Relaxed surfaces of Co6O12H5 (P-1)

Miller indices refer to the conventional cell with roughly a = 4.9 Å, b = 8.5 Å, c = 4.6 Å, alpha = 90.0°, beta = 110.8°, gamma = 90.0°. A slab's termination, or an adsorbate's site, needn't be the most stable one. Unless it was free, the lattice is the bulk crystal's, which may come from another functional.

A (001) slab with H added as an adsorbate (Co24H21O48, net moment 3 μB), relaxed in r2SCAN+U with the first 29 atoms held:
93
Lattice="9.8589 0 0 4.9261 8.5454 0 0 0 22.7464" pbc="T T F"
H 2.328 1.444 5.949
H 4.9 0.029 5.961
H 7.398 1.596 5.986
H 9.806 5.628 5.97
H 4.926 5.675 5.969
O 4.907 0.031 6.922
O 2.435 1.449 6.906
O 7.38 1.482 6.941
O 4.927 5.702 6.932
O 9.824 5.71 6.928
O 12.3 7.129 6.922
O 9.851 0.058 6.953
O 9.837 2.849 6.972
O 4.933 2.88 6.966
O 7.381 4.291 6.976
O 12.327 4.326 6.961
O 7.375 7.152 6.952
Co 5.738 1.49 7.923
Co 10.635 1.465 7.894
Co 3.272 2.912 7.883
Co 8.211 2.924 7.934
Co 5.77 4.251 7.915
Co 10.675 4.263 7.905
Co 8.167 5.704 7.908
Co 13.081 5.742 7.888
Co 10.713 7.149 7.895
Co 5.738 7.186 7.887
Co 8.154 8.53 7.901
Co 13.131 8.523 7.882
O 11.477 2.839 8.799
O 11.504 5.745 8.837
O 13.905 7.113 8.758
O 1.623 0.04 8.851
O 6.564 0.008 8.85
O 4.081 1.45 8.863
O 9.035 1.428 8.883
O 6.555 2.867 8.898
O 4.072 4.304 8.876
O 9.028 4.307 8.874
O 6.551 5.732 8.877
O 9.028 7.159 8.86
H 9.107 1.392 9.918
H 4.079 1.471 9.892
H 4.06 4.285 9.9
H 6.566 5.731 9.899
H 9.045 7.162 9.903
H 6.603 2.837 10.337
H 9.033 4.345 10.285
H 11.554 8.538 10.316
H 1.643 0.045 10.428
H 11.601 5.701 10.375
O 9.068 4.347 11.336
O 1.694 0.011 11.438
O 6.642 0.003 11.363
O 9.119 1.358 11.41
O 4.135 1.451 11.412
O 6.63 2.834 11.385
O 4.163 4.26 11.426
O 6.598 5.686 11.402
O 11.584 5.683 11.39
O 4.192 7.111 11.434
O 9.082 7.136 11.358
O 1.708 2.821 11.52
Co 7.497 1.452 12.334
Co 7.486 4.295 12.34
Co 9.887 5.757 12.333
Co 12.385 7.088 12.343
Co 9.919 8.507 12.315
Co 2.556 1.466 12.43
Co 4.939 2.843 12.366
Co 9.917 2.834 12.392
Co 2.564 4.253 12.412
Co 4.963 5.727 12.37
Co 7.444 7.058 12.35
Co 4.998 8.48 12.391
O 5.82 1.412 13.32
O 8.281 2.849 13.298
O 5.833 4.257 13.342
O 3.372 5.722 13.308
O 8.277 5.696 13.292
O 5.796 7.068 13.324
O 10.736 7.134 13.28
O 8.314 8.479 13.345
O 13.191 8.522 13.344
O 3.375 2.851 13.379
O 10.742 4.366 13.379
O 0.936 1.307 13.478
H 5.815 1.406 14.281
H 5.837 4.345 14.3
H 10.753 4.523 14.328
H 8.419 8.309 14.286
H 13.175 8.437 14.302
H 1.041 1.168 14.423

A (001) slab with H added as an adsorbate (Co24H21O48, net moment 5 μB), relaxed in r2SCAN+U with the first 29 atoms held:
93
Lattice="9.8589 0 0 4.9261 8.5454 0 0 0 22.7464" pbc="T T F"
H 2.328 1.444 5.949
H 4.9 0.029 5.961
H 7.398 1.596 5.986
H 9.806 5.628 5.97
H 4.926 5.675 5.969
O 4.907 0.031 6.922
O 2.435 1.449 6.906
O 7.38 1.482 6.941
O 4.927 5.702 6.932
O 9.824 5.71 6.928
O 12.3 7.129 6.922
O 9.851 0.058 6.953
O 9.837 2.849 6.972
O 4.933 2.88 6.966
O 7.381 4.291 6.976
O 12.327 4.326 6.961
O 7.375 7.152 6.952
Co 5.738 1.49 7.923
Co 10.635 1.465 7.894
Co 3.272 2.912 7.883
Co 8.211 2.924 7.934
Co 5.77 4.251 7.915
Co 10.675 4.263 7.905
Co 8.167 5.704 7.908
Co 13.081 5.742 7.888
Co 10.713 7.149 7.895
Co 5.738 7.186 7.887
Co 8.154 8.53 7.901
Co 13.131 8.523 7.882
O 6.564 0.007 8.849
O 11.476 2.839 8.798
O 11.501 5.746 8.83
O 13.905 7.113 8.757
O 1.622 0.042 8.85
O 4.081 1.449 8.862
O 9.035 1.431 8.883
O 6.556 2.867 8.898
O 4.077 4.306 8.874
O 9.029 4.301 8.893
O 6.55 5.734 8.875
O 9.027 7.16 8.858
H 9.106 1.42 9.916
H 4.078 1.467 9.893
H 4.106 4.299 9.903
H 6.558 5.735 9.9
H 9.037 7.163 9.905
H 6.606 2.838 10.332
H 9.064 4.249 10.285
H 11.546 5.775 10.348
H 11.544 8.538 10.31
H 1.629 0.057 10.413
O 9.06 7.133 11.344
O 1.676 0.028 11.424
O 6.63 0.01 11.357
O 4.138 1.445 11.405
O 9.107 1.421 11.416
O 6.637 2.832 11.382
O 4.271 4.274 11.393
O 9.08 4.254 11.36
O 6.594 5.69 11.394
O 11.529 5.736 11.36
O 4.185 7.13 11.423
O 1.696 2.84 11.516
Co 7.489 1.459 12.34
Co 7.472 4.286 12.345
Co 9.86 5.748 12.321
Co 7.428 7.065 12.338
Co 12.366 7.104 12.33
Co 9.905 8.502 12.307
Co 2.555 1.468 12.411
Co 4.964 2.83 12.363
Co 9.875 2.851 12.383
Co 2.582 4.223 12.417
Co 4.969 5.746 12.37
Co 4.976 8.509 12.371
O 5.818 1.393 13.316
O 8.249 2.849 13.311
O 5.835 4.268 13.345
O 8.256 5.698 13.283
O 3.376 5.767 13.315
O 5.779 7.1 13.312
O 10.711 7.126 13.267
O 8.289 8.478 13.33
O 13.181 8.531 13.337
O 0.864 1.429 13.4
O 3.44 2.762 13.417
O 10.608 4.336 13.396
H 5.789 1.406 14.276
H 5.87 4.341 14.304
H 10.338 4.441 14.315
H 8.383 8.321 14.274
H 13.174 8.419 14.292
H 0.849 1.455 14.361

A (001) slab with H added as an adsorbate (Co24H21O48, net moment 3 μB), relaxed in r2SCAN+U with the first 29 atoms held:
93
Lattice="9.8589 0 0 4.9261 8.5454 0 0 0 22.7464" pbc="T T F"
H 2.328 1.444 5.949
H 4.9 0.029 5.961
H 7.398 1.596 5.986
H 9.806 5.628 5.97
H 4.926 5.675 5.969
O 4.907 0.031 6.922
O 2.435 1.449 6.906
O 7.38 1.482 6.941
O 4.927 5.702 6.932
O 9.824 5.71 6.928
O 12.3 7.129 6.922
O 9.851 0.058 6.953
O 9.837 2.849 6.972
O 4.933 2.88 6.966
O 7.381 4.291 6.976
O 12.327 4.326 6.961
O 7.375 7.152 6.952
Co 5.738 1.49 7.923
Co 10.635 1.465 7.894
Co 3.272 2.912 7.883
Co 8.211 2.924 7.934
Co 5.77 4.251 7.915
Co 10.675 4.263 7.905
Co 8.167 5.704 7.908
Co 13.081 5.742 7.888
Co 10.713 7.149 7.895
Co 5.738 7.186 7.887
Co 8.154 8.53 7.901
Co 13.131 8.523 7.882
O 11.474 2.838 8.794
O 11.503 5.744 8.835
O 13.905 7.114 8.761
O 1.621 0.041 8.85
O 6.565 0.006 8.857
O 4.08 1.45 8.865
O 9.036 1.429 8.883
O 6.553 2.872 8.883
O 4.073 4.304 8.879
O 9.029 4.301 8.89
O 6.551 5.733 8.877
O 9.029 7.159 8.859
H 9.126 1.4 9.902
H 4.072 1.47 9.897
H 4.056 4.293 9.904
H 6.565 5.734 9.9
H 9.046 7.159 9.905
H 6.507 2.946 10.328
H 9.074 4.246 10.29
H 11.564 8.528 10.322
H 1.634 0.045 10.434
H 11.594 5.702 10.373
O 1.687 0.017 11.441
O 9.156 1.377 11.438
O 4.123 1.451 11.412
O 6.525 2.936 11.361
O 9.096 4.243 11.36
O 4.145 4.279 11.427
O 6.599 5.696 11.4
O 11.575 5.685 11.385
O 4.198 7.107 11.446
O 9.08 7.124 11.353
O 11.584 8.543 11.375
O 1.716 2.839 11.497
Co 7.506 1.475 12.326
Co 7.467 4.294 12.338
Co 9.883 5.738 12.323
Co 9.912 8.505 12.317
Co 2.542 1.482 12.413
Co 9.921 2.837 12.373
Co 4.908 2.858 12.367
Co 2.551 4.251 12.403
Co 4.959 5.728 12.372
Co 7.444 7.06 12.35
Co 12.394 7.077 12.361
Co 4.991 8.473 12.409
O 5.777 1.424 13.325
O 8.252 2.852 13.278
O 5.821 4.275 13.348
O 10.707 4.315 13.345
O 3.372 5.713 13.318
O 8.282 5.686 13.284
O 5.805 7.066 13.331
O 10.719 7.114 13.274
O 8.301 8.482 13.345
O 0.874 1.421 13.411
O 3.345 2.853 13.382
O 13.256 8.395 13.452
H 5.751 1.394 14.286
H 5.832 4.385 14.303
H 10.639 4.426 14.297
H 13.389 8.013 14.328
H 8.406 8.3 14.283
H 0.864 1.471 14.37

A (001) slab with H added as an adsorbate (Co24H21O48, net moment 3 μB), relaxed in r2SCAN+U with the first 29 atoms held:
93
Lattice="9.8589 0 0 4.9261 8.5454 0 0 0 22.7464" pbc="T T F"
H 2.328 1.444 5.949
H 4.9 0.029 5.961
H 7.398 1.596 5.986
H 9.806 5.628 5.97
H 4.926 5.675 5.969
O 4.907 0.031 6.922
O 2.435 1.449 6.906
O 7.38 1.482 6.941
O 4.927 5.702 6.932
O 9.824 5.71 6.928
O 12.3 7.129 6.922
O 9.851 0.058 6.953
O 9.837 2.849 6.972
O 4.933 2.88 6.966
O 7.381 4.291 6.976
O 12.327 4.326 6.961
O 7.375 7.152 6.952
Co 5.738 1.49 7.923
Co 10.635 1.465 7.894
Co 3.272 2.912 7.883
Co 8.211 2.924 7.934
Co 5.77 4.251 7.915
Co 10.675 4.263 7.905
Co 8.167 5.704 7.908
Co 13.081 5.742 7.888
Co 10.713 7.149 7.895
Co 5.738 7.186 7.887
Co 8.154 8.53 7.901
Co 13.131 8.523 7.882
O 6.563 0.008 8.848
O 11.474 2.838 8.793
O 11.501 5.745 8.838
O 13.905 7.112 8.754
O 1.624 0.042 8.856
O 4.081 1.449 8.865
O 9.035 1.432 8.882
O 6.556 2.868 8.899
O 4.073 4.305 8.875
O 9.03 4.302 8.891
O 6.548 5.73 8.865
O 9.028 7.161 8.859
H 9.109 1.422 9.914
H 4.078 1.479 9.893
H 4.06 4.294 9.9
H 6.526 5.685 9.91
H 9.049 7.179 9.893
H 6.621 0.006 10.317
H 6.602 2.844 10.328
H 9.076 4.261 10.269
H 1.654 0.083 10.421
H 11.585 5.721 10.356
O 9.097 4.267 11.349
O 6.516 5.584 11.322
O 6.638 0.024 11.36
O 1.701 0.062 11.436
O 9.12 1.433 11.41
O 4.14 1.477 11.415
O 6.624 2.836 11.38
O 4.153 4.28 11.415
O 11.573 5.708 11.375
O 4.184 7.144 11.412
O 9.089 7.169 11.365
O 1.724 2.868 11.486
Co 4.994 -0.001 12.331
Co 7.5 1.478 12.338
Co 7.47 4.281 12.323
Co 4.953 5.741 12.346
Co 9.89 5.758 12.316
Co 7.439 7.074 12.33
Co 12.381 7.11 12.331
Co 2.561 1.524 12.419
Co 4.937 2.87 12.36
Co 9.91 2.861 12.36
Co 2.558 4.277 12.39
Co 4.982 8.521 12.366
O 5.829 1.443 13.32
O 8.27 2.866 13.3
O 5.826 4.283 13.331
O 10.714 4.34 13.334
O 8.261 5.69 13.254
O 3.373 5.758 13.296
O 5.767 7.09 13.298
O 10.726 7.137 13.271
O 13.191 8.542 13.335
O 3.435 0.077 13.404
O 0.874 1.448 13.393
O 3.373 2.898 13.369
H 5.816 1.449 14.281
H 5.839 4.357 14.289
H 10.651 4.457 14.286
H 13.203 8.43 14.29
H 8.509 8.533 14.349
H 10.702 1.483 14.352

A (001) slab with H added as an adsorbate (Co24H21O48, net moment 1 μB), relaxed in r2SCAN+U with the first 29 atoms held:
93
Lattice="9.8589 0 0 4.9261 8.5454 0 0 0 22.7464" pbc="T T F"
H 2.328 1.444 5.949
H 4.9 0.029 5.961
H 7.398 1.596 5.986
H 9.806 5.628 5.97
H 4.926 5.675 5.969
O 4.907 0.031 6.922
O 2.435 1.449 6.906
O 7.38 1.482 6.941
O 4.927 5.702 6.932
O 9.824 5.71 6.928
O 12.3 7.129 6.922
O 9.851 0.058 6.953
O 9.837 2.849 6.972
O 4.933 2.88 6.966
O 7.381 4.291 6.976
O 12.327 4.326 6.961
O 7.375 7.152 6.952
Co 5.738 1.49 7.923
Co 10.635 1.465 7.894
Co 3.272 2.912 7.883
Co 8.211 2.924 7.934
Co 5.77 4.251 7.915
Co 10.675 4.263 7.905
Co 8.167 5.704 7.908
Co 13.081 5.742 7.888
Co 10.713 7.149 7.895
Co 5.738 7.186 7.887
Co 8.154 8.53 7.901
Co 13.131 8.523 7.882
O 6.563 0.008 8.85
O 11.476 2.84 8.803
O 11.499 5.745 8.837
O 13.907 7.112 8.762
O 1.623 0.043 8.857
O 4.081 1.449 8.858
O 9.034 1.431 8.878
O 6.557 2.868 8.896
O 4.069 4.298 8.872
O 9.028 4.304 8.886
O 6.553 5.736 8.88
O 9.028 7.161 8.859
H 9.105 1.426 9.909
H 4.074 1.471 9.877
H 6.581 5.765 9.904
H 9.04 7.174 9.893
H 4.046 4.23 9.954
H 6.623 0.016 10.327
H 6.598 2.874 10.321
H 9.061 4.302 10.307
H 1.637 0.074 10.405
H 11.588 5.754 10.351
O 4.108 4.187 11.315
O 1.69 0.065 11.424
O 6.632 0.053 11.369
O 4.117 1.462 11.412
O 9.109 1.467 11.402
O 6.616 2.886 11.372
O 9.088 4.315 11.365
O 11.576 5.74 11.37
O 6.62 5.783 11.418
O 9.077 7.165 11.365
O 1.721 2.859 11.466
O 4.186 7.254 11.467
Co 7.491 1.518 12.33
Co 4.921 2.868 12.324
Co 2.556 4.296 12.341
Co 7.475 4.336 12.347
Co 4.921 5.769 12.279
Co 9.889 5.782 12.334
Co 9.917 8.542 12.323
Co 0.076 0.099 12.402
Co 2.494 1.551 12.374
Co 9.906 2.872 12.36
Co 7.479 7.129 12.363
Co 12.381 7.15 12.361
O 0.909 1.512 13.345
O 5.817 1.457 13.316
O 3.343 2.892 13.318
O 8.267 2.898 13.293
O 5.799 4.276 13.308
O 10.729 4.35 13.313
O 3.353 5.729 13.269
O 8.282 5.743 13.299
O 10.718 7.163 13.284
O 3.383 0.023 13.351
O 8.272 0.092 13.361
O 5.886 7.288 13.448
H 8.28 0.162 14.32
H 5.828 1.457 14.276
H 5.791 4.286 14.268
H 10.701 4.377 14.274
H 8.41 8.459 14.301
H 6.04 7.509 14.371

A (001) slab with H added as an adsorbate (Co24H21O48, net moment 3 μB), relaxed in r2SCAN+U with the first 29 atoms held:
93
Lattice="9.8589 0 0 4.9261 8.5454 0 0 0 22.7464" pbc="T T F"
H 2.328 1.444 5.949
H 4.9 0.029 5.961
H 7.398 1.596 5.986
H 9.806 5.628 5.97
H 4.926 5.675 5.969
O 4.907 0.031 6.922
O 2.435 1.449 6.906
O 7.38 1.482 6.941
O 4.927 5.702 6.932
O 9.824 5.71 6.928
O 12.3 7.129 6.922
O 9.851 0.058 6.953
O 9.837 2.849 6.972
O 4.933 2.88 6.966
O 7.381 4.291 6.976
O 12.327 4.326 6.961
O 7.375 7.152 6.952
Co 5.738 1.49 7.923
Co 10.635 1.465 7.894
Co 3.272 2.912 7.883
Co 8.211 2.924 7.934
Co 5.77 4.251 7.915
Co 10.675 4.263 7.905
Co 8.167 5.704 7.908
Co 13.081 5.742 7.888
Co 10.713 7.149 7.895
Co 5.738 7.186 7.887
Co 8.154 8.53 7.901
Co 13.131 8.523 7.882
O 1.628 0.042 8.848
O 6.562 0.007 8.849
O 11.476 2.841 8.802
O 11.502 5.745 8.84
O 13.907 7.114 8.763
O 4.08 1.448 8.86
O 9.031 1.436 8.867
O 6.554 2.867 8.897
O 4.072 4.304 8.878
O 9.03 4.302 8.888
O 6.552 5.733 8.884
O 9.028 7.16 8.859
H 4.071 1.463 9.88
H 9.065 1.462 9.917
H 4.06 4.288 9.915
H 6.579 5.726 9.925
H 9.042 7.15 9.894
H 1.761 0.028 10.343
H 6.573 2.85 10.328
H 9.061 4.263 10.312
H 11.526 8.517 10.339
H 11.594 5.711 10.382
O 9.019 1.489 11.337
O 4.115 1.439 11.417
O 6.583 2.848 11.379
O 4.138 4.257 11.405
O 9.086 4.259 11.371
O 6.617 5.68 11.397
O 11.567 5.677 11.397
O 9.085 7.099 11.366
O 6.713 8.527 11.365
O 11.533 8.534 11.377
O 1.726 2.81 11.472
O 4.153 7.085 11.48
Co 0.025 0.011 12.265
Co 7.444 1.473 12.33
Co 4.908 2.841 12.35
Co 7.473 4.272 12.348
Co 9.882 5.716 12.346
Co 7.483 7.031 12.344
Co 9.898 8.485 12.326
Co 2.497 1.487 12.371
Co 9.892 2.812 12.355
Co 2.546 4.254 12.385
Co 4.94 5.67 12.374
Co 12.352 7.073 12.396
O 0.897 1.419 13.318
O 5.776 1.407 13.319
O 3.327 2.836 13.34
O 8.252 2.835 13.294
O 5.804 4.234 13.339
O 10.712 4.274 13.329
O 3.323 5.678 13.347
O 8.278 5.667 13.303
O 10.69 7.107 13.298
O 8.285 8.49 13.343
O 8.161 0.035 13.379
O 5.863 7.037 13.388
H 8.15 0.087 14.338
H 5.799 1.393 14.28
H 5.793 4.228 14.3
H 10.685 4.293 14.29
H 5.894 6.962 14.345
H 8.392 8.379 14.292

A (001) slab with H added as an adsorbate (Co24H21O48, net moment 3 μB), relaxed in r2SCAN+U with the first 29 atoms held:
93
Lattice="9.8589 0 0 4.9261 8.5454 0 0 0 22.7464" pbc="T T F"
H 2.328 1.444 5.949
H 4.9 0.029 5.961
H 7.398 1.596 5.986
H 9.806 5.628 5.97
H 4.926 5.675 5.969
O 4.907 0.031 6.922
O 2.435 1.449 6.906
O 7.38 1.482 6.941
O 4.927 5.702 6.932
O 9.824 5.71 6.928
O 12.3 7.129 6.922
O 9.851 0.058 6.953
O 9.837 2.849 6.972
O 4.933 2.88 6.966
O 7.381 4.291 6.976
O 12.327 4.326 6.961
O 7.375 7.152 6.952
Co 5.738 1.49 7.923
Co 10.635 1.465 7.894
Co 3.272 2.912 7.883
Co 8.211 2.924 7.934
Co 5.77 4.251 7.915
Co 10.675 4.263 7.905
Co 8.167 5.704 7.908
Co 13.081 5.742 7.888
Co 10.713 7.149 7.895
Co 5.738 7.186 7.887
Co 8.154 8.53 7.901
Co 13.131 8.523 7.882
O 13.913 7.12 8.744
O 6.565 0.009 8.849
O 11.477 2.839 8.804
O 11.495 5.742 8.845
O 1.622 0.044 8.854
O 4.081 1.445 8.859
O 9.034 1.432 8.876
O 6.557 2.868 8.901
O 4.073 4.303 8.873
O 9.025 4.302 8.892
O 6.548 5.731 8.868
O 9.029 7.16 8.852
H 9.1 1.413 9.909
H 4.073 1.464 9.879
H 4.059 4.286 9.903
H 6.542 5.699 9.907
H 9.086 7.159 9.887
H 6.591 2.864 10.313
H 9.059 4.271 10.3
H 11.54 8.537 10.325
H 1.607 0.072 10.397
H 11.573 5.717 10.354
O 6.535 5.646 11.348
O 9.164 7.124 11.334
O 1.659 0.023 11.414
O 6.628 0.014 11.368
O 9.095 1.417 11.388
O 4.113 1.454 11.412
O 6.608 2.856 11.374
O 4.129 4.267 11.398
O 9.088 4.267 11.367
O 11.571 5.689 11.38
O 4.139 7.134 11.447
O 1.721 2.82 11.475
Co 7.476 1.473 12.32
Co 4.914 2.859 12.341
Co 7.473 4.279 12.346
Co 9.916 5.727 12.341
Co 7.487 6.944 12.327
Co 9.915 8.515 12.322
Co 0.031 0.022 12.369
Co 2.483 1.503 12.374
Co 9.899 2.813 12.358
Co 2.545 4.265 12.377
Co 4.892 5.706 12.352
Co 12.367 7.092 12.364
O 8.246 0.041 13.341
O 0.879 1.434 13.331
O 5.805 1.432 13.312
O 8.255 2.848 13.288
O 3.336 2.851 13.334
O 5.801 4.26 13.331
O 10.72 4.285 13.324
O 3.307 5.701 13.331
O 10.711 7.129 13.29
O 3.365 0.021 13.353
O 8.332 5.635 13.363
O 5.709 7.117 13.402
H 3.457 0.029 14.31
H 8.277 0.119 14.299
H 5.818 1.425 14.273
H 5.792 4.236 14.292
H 10.68 4.33 14.284
H 5.562 7.111 14.351

A (001) slab with H added as an adsorbate (Co24H21O48, net moment 3 μB), relaxed in r2SCAN+U with the first 29 atoms held:
93
Lattice="9.8589 0 0 4.9261 8.5454 0 0 0 22.7464" pbc="T T F"
H 2.328 1.444 5.949
H 4.9 0.029 5.961
H 7.398 1.596 5.986
H 9.806 5.628 5.97
H 4.926 5.675 5.969
O 4.907 0.031 6.922
O 2.435 1.449 6.906
O 7.38 1.482 6.941
O 4.927 5.702 6.932
O 9.824 5.71 6.928
O 12.3 7.129 6.922
O 9.851 0.058 6.953
O 9.837 2.849 6.972
O 4.933 2.88 6.966
O 7.381 4.291 6.976
O 12.327 4.326 6.961
O 7.375 7.152 6.952
Co 5.738 1.49 7.923
Co 10.635 1.465 7.894
Co 3.272 2.912 7.883
Co 8.211 2.924 7.934
Co 5.77 4.251 7.915
Co 10.675 4.263 7.905
Co 8.167 5.704 7.908
Co 13.081 5.742 7.888
Co 10.713 7.149 7.895
Co 5.738 7.186 7.887
Co 8.154 8.53 7.901
Co 13.131 8.523 7.882
O 1.621 0.037 8.844
O 6.563 0.006 8.849
O 11.476 2.837 8.793
O 11.504 5.746 8.842
O 13.907 7.115 8.769
O 4.084 1.449 8.865
O 9.033 1.432 8.877
O 6.555 2.869 8.894
O 4.072 4.308 8.873
O 9.029 4.304 8.889
O 6.551 5.733 8.881
O 9.028 7.159 8.86
H 9.099 1.421 9.914
H 4.11 1.453 9.906
H 4.053 4.315 9.895
H 6.56 5.736 9.901
H 9.038 7.157 9.893
H 6.597 2.861 10.323
H 9.053 4.29 10.334
H 11.541 8.522 10.324
H 11.576 5.72 10.398
H 6.546 8.504 10.395
O 4.173 1.43 11.396
O 9.088 1.431 11.383
O 6.615 2.863 11.372
O 4.136 4.316 11.413
O 9.066 4.295 11.386
O 6.574 5.716 11.423
O 11.555 5.709 11.412
O 9.072 7.114 11.375
O 6.596 8.503 11.403
O 11.557 8.542 11.367
O 11.512 2.956 11.459
O 4.168 7.101 11.464
Co 7.472 1.481 12.321
Co 4.928 2.871 12.343
Co 4.915 5.744 12.34
Co 9.91 8.504 12.328
Co 0.043 0.046 12.357
Co 2.467 1.575 12.38
Co 9.874 2.84 12.382
Co 2.546 4.289 12.42
Co 7.464 4.294 12.362
Co 9.877 5.741 12.363
Co 7.472 7.068 12.355
Co 12.359 7.105 12.375
O 8.252 0.048 13.334
O 5.801 1.433 13.307
O 8.223 2.855 13.304
O 5.794 4.288 13.337
O 3.375 5.731 13.343
O 8.264 5.697 13.319
O 10.72 7.129 13.307
O 10.636 1.425 13.355
O 3.419 2.952 13.402
O 10.707 4.311 13.364
O 5.805 7.148 13.358
O 8.327 8.443 13.386
H 8.304 0.152 14.289
H 5.799 1.444 14.268
H 5.749 4.263 14.297
H 10.665 4.337 14.325
H 5.791 7.138 14.32
H 8.515 8.163 14.288

A (001) slab with H added as an adsorbate (Co24H21O48, net moment 3 μB), relaxed in r2SCAN+U with the first 29 atoms held:
93
Lattice="9.8589 0 0 4.9261 8.5454 0 0 0 22.7464" pbc="T T F"
H 2.328 1.444 5.949
H 4.9 0.029 5.961
H 7.398 1.596 5.986
H 9.806 5.628 5.97
H 4.926 5.675 5.969
O 4.907 0.031 6.922
O 2.435 1.449 6.906
O 7.38 1.482 6.941
O 4.927 5.702 6.932
O 9.824 5.71 6.928
O 12.3 7.129 6.922
O 9.851 0.058 6.953
O 9.837 2.849 6.972
O 4.933 2.88 6.966
O 7.381 4.291 6.976
O 12.327 4.326 6.961
O 7.375 7.152 6.952
Co 5.738 1.49 7.923
Co 10.635 1.465 7.894
Co 3.272 2.912 7.883
Co 8.211 2.924 7.934
Co 5.77 4.251 7.915
Co 10.675 4.263 7.905
Co 8.167 5.704 7.908
Co 13.081 5.742 7.888
Co 10.713 7.149 7.895
Co 5.738 7.186 7.887
Co 8.154 8.53 7.901
Co 13.131 8.523 7.882
O 6.564 0.012 8.842
O 11.478 2.838 8.806
O 11.493 5.737 8.838
O 13.918 7.127 8.752
O 1.625 0.04 8.858
O 4.082 1.444 8.859
O 9.035 1.435 8.875
O 6.556 2.868 8.901
O 4.075 4.302 8.869
O 9.024 4.303 8.893
O 6.55 5.735 8.881
O 9.022 7.16 8.859
H 9.111 1.418 9.901
H 4.079 1.463 9.873
H 4.064 4.299 9.882
H 6.563 5.737 9.899
H 9.035 7.155 9.885
H 6.592 2.856 10.319
H 9.068 4.278 10.301
H 1.651 0.029 10.383
H 6.603 0.032 10.364
H 11.543 5.621 10.403
O 1.703 0.009 11.408
O 6.621 0.056 11.388
O 9.127 1.427 11.39
O 4.128 1.46 11.419
O 6.618 2.856 11.377
O 4.166 4.289 11.422
O 9.096 4.27 11.37
O 11.543 5.609 11.411
O 6.601 5.707 11.432
O 9.071 7.116 11.383
O 1.754 2.832 11.481
O 4.261 7.112 11.455
Co 7.509 1.487 12.334
Co 9.904 8.512 12.331
Co 0.079 0.053 12.374
Co 2.51 1.505 12.369
Co 9.924 2.83 12.354
Co 4.944 2.854 12.353
Co 2.579 4.244 12.41
Co 7.492 4.286 12.354
Co 4.929 5.735 12.364
Co 9.88 5.732 12.365
Co 7.477 7.063 12.357
Co 12.378 7.081 12.534
O 0.91 1.447 13.327
O 5.822 1.427 13.318
O 3.368 2.824 13.349
O 8.294 2.864 13.296
O 5.832 4.258 13.333
O 10.732 4.286 13.35
O 8.263 5.693 13.314
O 8.277 8.517 13.343
O 3.485 5.549 13.435
O 5.815 7.14 13.374
O 10.606 7.142 13.362
O 8.377 0.199 13.46
H 8.624 0.652 14.276
H 5.825 1.407 14.279
H 5.789 4.274 14.294
H 10.673 4.274 14.31
H 5.778 7.115 14.335
H 8.405 8.395 14.289

A (001) slab with H added as an adsorbate (Co24H21O48, net moment 1 μB), relaxed in r2SCAN+U with the first 29 atoms held:
93
Lattice="9.8589 0 0 4.9261 8.5454 0 0 0 22.7464" pbc="T T F"
H 2.328 1.444 5.949
H 4.9 0.029 5.961
H 7.398 1.596 5.986
H 9.806 5.628 5.97
H 4.926 5.675 5.969
O 4.907 0.031 6.922
O 2.435 1.449 6.906
O 7.38 1.482 6.941
O 4.927 5.702 6.932
O 9.824 5.71 6.928
O 12.3 7.129 6.922
O 9.851 0.058 6.953
O 9.837 2.849 6.972
O 4.933 2.88 6.966
O 7.381 4.291 6.976
O 12.327 4.326 6.961
O 7.375 7.152 6.952
Co 5.738 1.49 7.923
Co 10.635 1.465 7.894
Co 3.272 2.912 7.883
Co 8.211 2.924 7.934
Co 5.77 4.251 7.915
Co 10.675 4.263 7.905
Co 8.167 5.704 7.908
Co 13.081 5.742 7.888
Co 10.713 7.149 7.895
Co 5.738 7.186 7.887
Co 8.154 8.53 7.901
Co 13.131 8.523 7.882
O 13.914 7.124 8.745
O 6.565 0.009 8.848
O 11.475 2.837 8.803
O 11.495 5.743 8.845
O 1.623 0.04 8.855
O 4.08 1.445 8.859
O 9.035 1.431 8.876
O 6.553 2.867 8.903
O 4.071 4.302 8.873
O 9.032 4.303 8.868
O 6.55 5.734 8.888
O 9.024 7.161 8.857
H 9.098 1.41 9.907
H 4.061 1.462 9.878
H 4.046 4.288 9.902
H 6.562 5.726 9.911
H 9.025 7.162 9.888
H 6.546 2.868 10.338
H 9.168 4.263 10.292
H 11.525 8.544 10.317
H 1.623 0.026 10.386
H 11.565 5.722 10.352
O 9.185 4.266 11.333
O 1.656 0.002 11.408
O 6.598 0.021 11.362
O 4.079 1.449 11.409
O 9.077 1.42 11.39
O 6.551 2.863 11.392
O 4.103 4.281 11.404
O 6.586 5.686 11.44
O 11.552 5.709 11.378
O 4.138 7.141 11.447
O 9.047 7.127 11.366
O 1.703 2.82 11.465
Co 7.452 1.478 12.322
Co 9.877 5.746 12.334
Co 7.447 7.07 12.35
Co 9.88 8.512 12.317
Co 0.026 0.026 12.359
Co 2.457 1.503 12.368
Co 9.895 2.819 12.354
Co 4.864 2.866 12.352
Co 2.513 4.279 12.369
Co 7.454 4.298 12.378
Co 4.884 5.702 12.368
Co 12.35 7.104 12.356
O 8.237 0.044 13.334
O 0.871 1.428 13.329
O 5.773 1.431 13.307
O 8.253 2.848 13.299
O 3.283 2.853 13.334
O 10.701 4.303 13.323
O 8.285 5.723 13.317
O 13.141 5.714 13.325
O 10.685 7.146 13.284
O 8.257 8.523 13.337
O 5.6 4.25 13.438
O 5.783 7.126 13.358
H 8.256 0.118 14.293
H 5.802 1.432 14.268
H 5.185 4.254 14.306
H 10.691 4.338 14.284
H 5.8 7.13 14.319
H 8.353 8.42 14.289
